Relaxed structures: amorphous C95B5 at 3.090 g/cm³

A learned potential made each cell by melting and quenching, and DFT then relaxed it at 0 K.

A cell of the glass, at a fixed density (B4C93), relaxed in r2SCAN+rVV10:
97
Lattice="8.5431 0 0 0 8.5431 0 0 0 8.5431" pbc="T T T"
C 4.809 2.766 0.018
C 2.384 1.764 0.23
C 7.22 2.748 0.19
C 7.654 0.47 0.383
C 6.099 0.538 0.488
C 2.659 4.178 0.608
C 0.883 7.321 0.713
C 5.959 2.072 0.752
C 3.486 2.879 0.779
C 0.917 5.729 0.837
C 8.431 3.244 0.931
C 8.225 4.819 0.966
C 4.841 5.872 1.171
C 6.095 6.766 1.301
C 3.748 6.839 1.438
C 2.142 5.13 1.457
C 2.15 0.986 1.616
C 5.848 8.205 1.663
C 8.135 0.656 1.88
C 1.024 8.355 1.898
C 4.388 8.179 2.045
C 4.113 2.347 2.103
C 7.356 4.877 2.15
C 3.527 0.844 2.205
C 5.669 2.42 2.168
B 0.044 2.216 2.267
C 5.174 4.94 2.331
C 1.539 2.097 2.41
C 6.159 3.859 2.392
C 2.953 5.838 2.514
C 6.357 5.923 2.546
C 6.849 0.189 2.756
C 3.965 4.751 3.14
C 2.226 2.947 3.196
C 3.639 3.172 3.194
C 1.226 7.559 3.215
C 6.103 1.501 3.332
C 7.462 4.196 3.394
C 4.034 0.132 3.471
C 8.082 2.894 3.655
C 2.462 6.758 3.678
C 0.174 7.131 3.984
B 7.203 7.598 3.963
C 6.332 6.235 4.058
C 4.892 1.161 4.199
C 6.926 2.254 4.325
C 3.707 7.509 4.362
C 4.145 2.56 4.525
C 1.853 2.993 4.527
C 4.217 4.968 4.615
C 7.061 4.917 4.669
C 1.987 5.891 4.781
C 4.92 6.31 4.752
C 0.5 2.787 4.851
C 0.645 6.085 4.908
C 6.388 3.582 5.205
C 7.471 1.221 5.334
C 0.351 1.359 5.296
C 2.85 2.367 5.269
C 4.899 3.702 5.261
C 2.909 5.012 5.346
C 6.744 8.461 5.328
C 5.299 0.459 5.479
C 8.331 5.167 5.68
C 4.171 7.985 5.93
C 1.282 0.725 6.057
C 0.115 3.694 6.081
C 2.456 1.488 6.267
C 4.858 6.723 6.283
C 7.069 7.682 6.43
C 7.18 3.271 6.453
C 7.079 1.79 6.692
C 4.407 3.653 6.691
C 5.585 1.26 6.764
C 3.24 4.727 6.774
B 1.134 7.953 6.815
C 8.287 7.315 7.061
C 1.089 3.436 7.214
C 8.409 5.777 7.157
C 5.994 7.217 7.21
C 4.446 2.171 7.262
C 4.027 5.974 7.361
C 3.236 1.249 7.486
C 3.888 8.414 7.52
C 2.083 4.432 7.7
C 5.408 0.096 7.763
C 6.791 3.864 7.761
C 5.303 4.022 7.887
C 1.248 5.691 7.886
C 7.936 1.636 7.979
C 1.873 7.116 7.955
C 7.437 5.182 8.162
C 3.317 7.143 8.217
B 0.862 2.369 8.251
C 5.024 5.405 8.323
C 6.318 6.213 8.33
C 8.301 7.817 8.445

A cell of the glass, at a fixed density (B6C95), relaxed in r2SCAN+rVV10:
101
Lattice="8.6537 0 0 0 8.6537 0 0 0 8.6537" pbc="T T T"
C 6.262 1.329 0.09
C 6.544 2.729 0.053
C 7.957 3.002 0.11
C 4.916 6.246 0.1
C 5.842 7.432 0.054
C 5.865 5.075 0.243
C 7.282 5.482 0.167
C 2.302 0.697 0.681
C 0.199 1.954 0.83
C 2.324 6.845 0.827
C 3.873 0.861 0.884
C 1.659 2.029 1.011
C 2.633 2.973 1.089
C 3.874 6.823 1.202
C 0.061 8.139 1.245
C 2.776 4.355 1.352
C 1.709 8.145 1.425
C 5.852 8.1 1.422
C 6.54 0.791 1.524
C 3.833 2.249 1.588
C 8.183 0.841 1.699
B 1.832 5.519 1.674
C 4.338 8.242 1.676
B 7.848 5.603 1.75
C 3.965 4.552 1.95
C 0.469 4.801 2.067
C 7.995 7.125 2.227
C 4.628 3.362 2.345
C 4.368 5.897 2.365
C 5.792 6.069 2.648
C 6.482 7.406 2.579
C 6.001 3.572 2.774
C 0.436 3.762 2.944
C 6.597 4.95 2.889
C 2.133 8.389 2.891
C 5.968 1.18 2.984
C 8.645 1.076 3.127
C 3.687 2.362 3.07
C 3.743 8.47 3.111
C 6.655 2.487 3.184
C 1.484 0.981 3.378
B 8.159 2.526 3.446
C 2.151 5.969 3.355
C 4.449 1.202 3.52
C 8.589 7.322 3.602
B 2.239 2.453 3.664
C 1.473 7.265 3.737
C 6.465 8.555 3.749
C 3.74 6.1 3.785
C 7.999 0.05 4.072
C 1.224 3.649 4.191
C 7.377 5.213 4.183
C 4.087 7.527 4.375
C 2.073 4.894 4.497
C 8.006 6.331 4.524
C 3.569 4.82 4.625
C 1.881 1.285 4.755
C 5.414 8.342 4.923
C 4.515 1.067 5.028
C 0.076 2.797 4.955
C 6.86 4.323 5.168
C 1.697 7.301 5.243
C 8.389 0.407 5.548
C 3.062 0.731 5.542
C 7.391 3.086 5.512
C 0.707 1.626 5.59
C 4.391 4.086 5.644
C 1.654 5.845 5.637
C 3.101 7.825 5.579
C 5.676 4.797 5.733
C 5.004 2.212 5.938
C 8.17 6.648 5.981
C 6.523 2.103 6.057
C 0.492 7.85 6.085
C 6.068 8.202 6.301
C 7.102 0.701 6.403
C 0.436 5.605 6.477
C 5.684 5.9 6.479
C 6.823 6.868 6.665
C 2.812 1.364 6.915
C 1.208 2.08 6.973
C 3.607 7.336 7.046
C 1.37 3.534 7.101
C 0.164 4.38 7.132
C 3.799 4.486 7.083
C 1.815 5.783 7.104
C 2.356 4.438 7.224
C 4.197 2.046 7.329
C 4.402 5.991 7.286
C 0.981 8.011 7.519
B 4.979 8.26 7.546
B 1.999 0.506 7.843
C 7.568 0.722 7.872
C 4.381 3.4 7.899
C 2.19 6.987 7.875
C 8.631 1.789 8.034
C 7.182 6.935 8.169
C 4.797 0.995 8.257
C 8.11 4.368 8.262
C 8.302 8.014 8.39
C 5.561 3.723 8.567

A cell of the glass, at a fixed density (B4C93), relaxed in r2SCAN+rVV10:
97
Lattice="8.5431 0 0 0 8.5431 0 0 0 8.5431" pbc="T T T"
C 1.956 0.331 0.018
C 0.163 4.354 0.103
C 4.696 4.816 0.238
C 3.194 4.947 0.188
C 5.94 0.818 0.289
C 7.485 0.933 0.256
C 1.295 6.484 0.346
C 1.311 1.687 0.416
C 0.914 7.919 0.416
C 3.663 1.593 0.646
C 2.505 2.524 0.807
B 5.128 2.142 0.876
C 4.089 7.632 0.876
C 6.488 6.824 0.991
C 3.096 0.256 1.058
C 5.578 8.154 1.156
C 5.338 5.693 1.294
B 0.108 1.272 1.47
C 0.654 4.542 1.591
C 3.028 5.304 1.647
C 1.6 5.75 1.737
C 4.053 6.427 1.815
C 0.781 8.457 1.889
C 2.41 2.895 2.224
C 7.463 6.575 2.248
C 7.039 4.225 2.316
C 8.104 5.149 2.331
C 2.37 0.301 2.442
C 5.783 4.858 2.482
C 7.107 2.92 2.588
C 1.033 3.397 2.607
C 3.386 4.039 2.566
C 5.647 8.505 2.618
C 5.679 2.47 2.689
C 4.858 3.701 2.708
C 8.452 2.263 2.75
C 0.113 7.583 2.888
C 2.634 1.677 3.018
C 1.097 6.445 3.238
C 4.086 6.885 3.234
C 5.591 1.119 3.336
C 6.505 6.194 3.382
C 5.514 7.332 3.543
C 2.979 8 3.607
C 0.237 5.315 3.709
C 1.298 4.194 3.905
C 2.932 4.444 3.932
C 0.026 1.465 4.115
C 2.194 6.839 4.241
C 8.442 8.486 4.16
C 3.095 1.779 4.302
C 3.455 5.886 4.257
C 7.532 5.67 4.548
C 3.25 0.407 4.778
C 5.59 0.738 4.815
C 5.564 7.939 4.85
C 3.112 3.214 4.961
C 6.816 3.243 5.222
C 1.526 3.483 5.233
C 0.77 2.177 5.334
C 7.826 2.176 5.267
C 6.916 4.577 5.294
C 4.38 5.95 5.425
C 8.276 7.949 5.411
C 7.838 6.578 5.722
C 2.18 6.985 5.743
C 4.249 3.469 6.044
C 5.257 7.111 5.98
C 5.696 2.818 6.117
C 4.746 4.866 6.053
C 3.009 8.265 6.113
C 5.841 1.343 6.211
C 1.271 4.507 6.389
C 7.363 1.394 6.462
C 6.163 5.042 6.525
C 8.388 0.266 6.625
C 1.107 1.318 6.573
B 0.325 5.746 6.613
C 2.078 5.905 6.612
C 6.576 6.489 6.702
C 4.373 7.878 6.947
C 2.43 0.702 7.115
C 5.023 0.708 7.359
B 6.286 3.802 7.448
C 3.826 3.037 7.457
C 3.735 1.538 7.647
C 0.751 2.243 7.692
C 1.253 3.709 7.684
C 7.803 2.099 7.833
C 2.615 6.154 8.003
C 3.864 7.091 8.063
C 8.137 8.218 8.111
C 7.511 3.479 8.245
C 0.042 5.833 8.173
C 7.306 6.829 8.179
C 2.646 3.62 8.289
C 5.009 3.472 8.419

A cell of the glass, at a fixed density (B6C95), relaxed in r2SCAN+rVV10:
101
Lattice="8.6537 0 0 0 8.6537 0 0 0 8.6537" pbc="T T T"
C 4.646 3.111 0.085
C 5.48 4.373 0.064
C 2.692 4.759 0.096
C 2.84 1.095 0.159
B 8.144 2.545 0.183
C 5.236 0.69 0.448
C 1.108 2.979 0.401
C 7.538 5.477 0.434
C 0.887 6.85 0.544
C 8.155 7.397 0.518
C 6.664 4.362 0.709
C 0.376 5.306 0.716
C 7.895 0.129 0.911
C 3.97 1.284 1.164
C 7.033 3.17 1.439
C 6.361 0.161 1.484
C 4.336 2.674 1.541
C 7.375 6.532 1.527
C 4.823 6.763 1.452
C 2.688 0.675 1.588
C 3.01 4.926 1.757
C 1.563 7.11 1.827
C 1.617 2.88 1.898
C 6.17 7.296 1.941
C 0.209 0.616 2.149
C 5.78 2.565 2.22
C 0.522 5.102 2.186
C 2.703 7.985 2.167
C 1.593 1.442 2.318
C 3.089 3.441 2.255
C 4.223 5.685 2.352
C 3.978 7.43 2.419
C 1.828 5.74 2.455
C 6.378 1.204 2.631
C 7.926 3.024 2.653
C 0.597 3.673 2.697
C 8.038 5.962 2.769
C 0.726 7.991 2.786
C 7.91 1.501 2.951
C 2.056 8.277 3.525
B 7.054 5.121 3.625
C 4.84 5.187 3.582
C 8.517 7.173 3.605
B 4.689 8.142 3.592
C 6.022 7.333 3.656
C 5.806 2.93 3.782
C 3.244 3.352 3.827
C 1.918 1.075 3.901
C 7.188 3.605 3.858
C 1.996 5.799 3.944
C 5.804 1.348 4.129
C 0.84 3.826 4.162
C 5.861 5.948 4.237
C 4.602 3.859 4.256
C 8.212 1.215 4.4
C 7.265 7.806 4.379
C 4.414 0.782 4.526
C 3.113 1.849 4.494
C 2.149 4.371 4.532
C 2.261 7.196 4.547
C 0.875 6.611 4.585
C 6.959 0.743 4.946
C 0.771 0.973 4.899
C 8.363 3.699 4.888
C 7.618 7.184 5.643
C 0.142 6.594 5.786
B 4.406 8.36 5.766
C 2.811 2.256 5.94
C 4.597 3.949 5.914
C 3 7.396 5.866
C 6.031 5.734 5.974
B 2.279 4.63 6.107
C 5.892 3.411 6.339
C 6.775 4.423 6.321
C 1.002 0.685 6.42
C 6.727 0.743 6.439
C 8.214 3.865 6.388
C 3.356 3.469 6.526
C 4.652 5.357 6.506
C 3.242 5.965 6.502
C 6.665 6.951 6.694
C 5.737 8.186 6.714
C 1.889 1.805 6.798
C 6.308 2.15 7.022
C 0.825 4.647 7.024
C 2.084 8.122 6.99
C 8.265 1.035 7.111
C 0.43 6.126 7.103
C 7.855 2.58 7.219
C 3.198 0.146 7.78
C 7.688 6.51 7.898
C 1.597 6.916 7.874
C 4.997 5.461 7.971
C 2.941 6.098 8.01
B 4.687 8.264 7.977
C 3.301 3.418 8.052
C 5.472 1.934 8.246
C 2.174 2.298 8.221
C 1.189 4.393 8.548
C 8.162 1.081 8.584
C 4.417 6.648 8.603

A cell of the glass, at a fixed density (B4C94), relaxed in r2SCAN+rVV10:
98
Lattice="8.5725 0 0 0 8.5725 0 0 0 8.5725" pbc="T T T"
C 5.227 0.033 0.041
C 1.096 6.671 0.176
C 1.395 8.114 0.408
B 1.942 2.181 0.49
C 5.634 5.162 0.599
C 4.74 7.314 0.682
C 6.445 0.616 0.767
C 8.485 4.645 0.758
C 7.279 6.842 0.771
C 3.058 1.153 0.871
C 2.917 5.257 1.047
C 2.558 8.375 0.962
C 0.497 2.343 1.169
C 8.519 6.041 1.215
C 7.475 8.212 1.21
C 4.73 3.114 1.263
C 5.838 6.459 1.325
C 5.846 4.058 1.429
B 3.366 3.895 1.634
C 3.567 7.504 1.641
C 0.482 3.709 1.652
C 2.893 6.251 2.097
C 8.432 8.535 2.11
C 6.051 1.117 2.24
C 3.598 1.291 2.264
C 0.108 1.437 2.336
C 4.886 2.116 2.288
C 6.679 4.119 2.514
C 1.231 4.058 2.784
C 8.469 6.105 2.768
C 3.954 8.453 2.773
C 5.963 6.42 2.899
C 7.292 1.636 3.071
C 2.602 3.469 3.074
C 5.354 0.181 3.242
C 7.084 5.427 3.178
C 2.105 6.291 3.169
C 0.151 7.58 3.241
C 2.594 1.895 3.284
C 1.135 1.569 3.392
C 6.793 2.985 3.5
C 1.004 5.335 3.452
C 5.236 2.714 3.674
C 6.174 7.594 3.777
C 1.776 7.486 3.93
C 3.157 8.26 4.05
C 4.734 4.036 4.157
C 3.374 4.129 4.209
C 7.59 7.955 4.299
C 4.812 1.432 4.397
C 5.177 6.558 4.427
C 7.678 0.915 4.452
C 3.268 1.2 4.485
C 0.571 1.335 4.591
C 7.344 3.555 4.72
C 7.028 4.976 4.684
C 5.53 5.095 5.02
C 0.798 5.396 5.074
C 3.996 7.436 5.129
B 1.559 6.849 5.389
C 2.919 4.378 5.54
C 5.421 1.086 5.624
C 7.929 5.709 5.599
C 7.75 7.235 5.625
C 6.92 1.36 5.731
C 1.263 1.161 5.811
C 1.551 4.351 5.842
C 2.662 1.213 5.86
C 7.323 2.868 6.017
C 2.972 6.748 6.024
C 4.68 8.495 6.137
C 0.509 7.528 6.317
C 3.884 4.042 6.546
C 5.295 4.553 6.528
C 0.42 0.389 6.753
C 3.698 0.84 6.815
C 6.177 3.367 6.795
C 7.418 0.593 6.905
C 1.258 3.52 6.927
C 6.862 7.732 6.862
C 7.974 5.552 7.153
C 5.408 7.84 7.21
C 8.47 3.12 7.319
C 3.222 6.43 7.342
C 0.295 6.697 7.521
C 3.58 3.258 7.585
C 5.968 2.555 7.825
C 2.222 2.974 7.826
C 4.62 6.676 7.837
C 5.285 5.383 7.854
C 7.447 6.823 7.857
C 8.166 4.398 8.013
B 0.743 0.696 8.173
C 6.987 1.511 8.22
C 4.125 1.1 8.322
C 8.41 2.01 8.422
C 4.636 2.565 8.406
C 2.401 5.904 8.447

A cell of the glass, at a fixed density (B6C95), relaxed in r2SCAN+rVV10:
101
Lattice="8.6537 0 0 0 8.6537 0 0 0 8.6537" pbc="T T T"
C 7.507 2.905 0.532
C 4.709 4.477 0.519
C 2.504 5.538 0.531
C 3.736 7.61 0.466
C 6.824 1.672 0.558
C 0.48 7.097 0.619
C 5.736 5.389 0.747
C 3.729 1.399 0.809
C 1.211 0.639 0.979
C 3.85 0.15 1.189
C 1.741 4.344 1.165
C 0.326 4.623 1.243
C 8.404 5.985 1.212
C 3.2 6.65 1.276
C 2.112 3.049 1.354
C 4.601 3.457 1.409
B 6.78 7.972 1.4
C 0.83 8.155 1.627
C 6.919 0.834 1.699
C 3.463 2.609 1.68
C 8.094 3.492 1.736
C 1.349 1.794 1.855
C 6.458 5.42 1.914
C 5.648 3.259 2.214
C 7.327 6.552 2.174
C 6.823 4.1 2.483
C 0.09 2.358 2.551
C 3.521 8.571 2.59
C 3.319 7.082 2.714
C 2.368 1.073 2.938
C 7.537 1.412 2.997
C 3.172 2.224 3.162
C 0.991 8.007 3.246
C 4.663 0.366 3.343
B 1.956 6.875 3.262
C 5.363 2.733 3.455
C 4.291 6.28 3.518
C 4.424 1.719 3.748
C 2.575 4.565 3.687
C 7.753 6.443 3.699
C 0.682 2.807 3.836
C 3.886 4.925 3.753
C 1.571 5.572 3.818
C 6.641 2.38 4.025
C 2.235 3.165 3.96
C 7.096 3.788 4.011
C 5.399 6.867 4.045
C 5.585 8.272 3.969
C 1.676 0.559 4.1
C 0.138 5.344 4.06
C 7.916 0.485 4.235
C 8.51 7.729 4.163
C 4.824 3.963 4.333
C 8.467 3.928 4.415
C 0.525 1.504 4.661
C 6.516 6.127 4.656
C 6.122 4.62 4.842
C 6.557 0.28 4.959
C 4.623 1.688 5.231
C 0.939 5.823 5.193
C 2.555 0.061 5.289
C 6.189 1.667 5.312
C 2.7 3.116 5.408
C 4.183 3.089 5.466
C 0.516 7.23 5.558
C 3.876 0.508 5.824
C 8.569 3.69 5.912
C 1.789 7.845 6.026
C 0.531 2.259 6.052
C 6.767 6.693 6.107
C 6.382 8.12 6.177
C 0.947 4.797 6.324
C 6.024 4.4 6.385
C 1.915 2.501 6.517
C 2.248 4.061 6.462
C 6.914 2.032 6.667
C 4.708 3.664 6.716
C 8.264 1.458 6.831
C 7.243 3.551 6.77
C 8.236 6.829 6.762
C 4.475 8.453 6.893
C 3.522 4.566 7.042
C 5.898 5.821 6.968
B 4.238 6.039 7.26
B 2.24 7.411 7.391
C 5.872 0.018 7.474
C 0.43 5.649 7.472
C 0.015 0.52 7.689
C 2.273 1.718 7.658
B 4.806 2.494 7.727
C 3.726 7.489 7.653
C 6.103 1.509 7.86
C 3.532 1.849 8.147
B 8.089 7.775 8.104
C 1.341 0.774 8.209
C 7.593 3.792 8.174
C 5.992 6.281 8.327
C 1.477 6.418 8.303
C 3.653 5.029 8.375
C 8.335 4.954 8.537
C 6.411 7.667 8.571
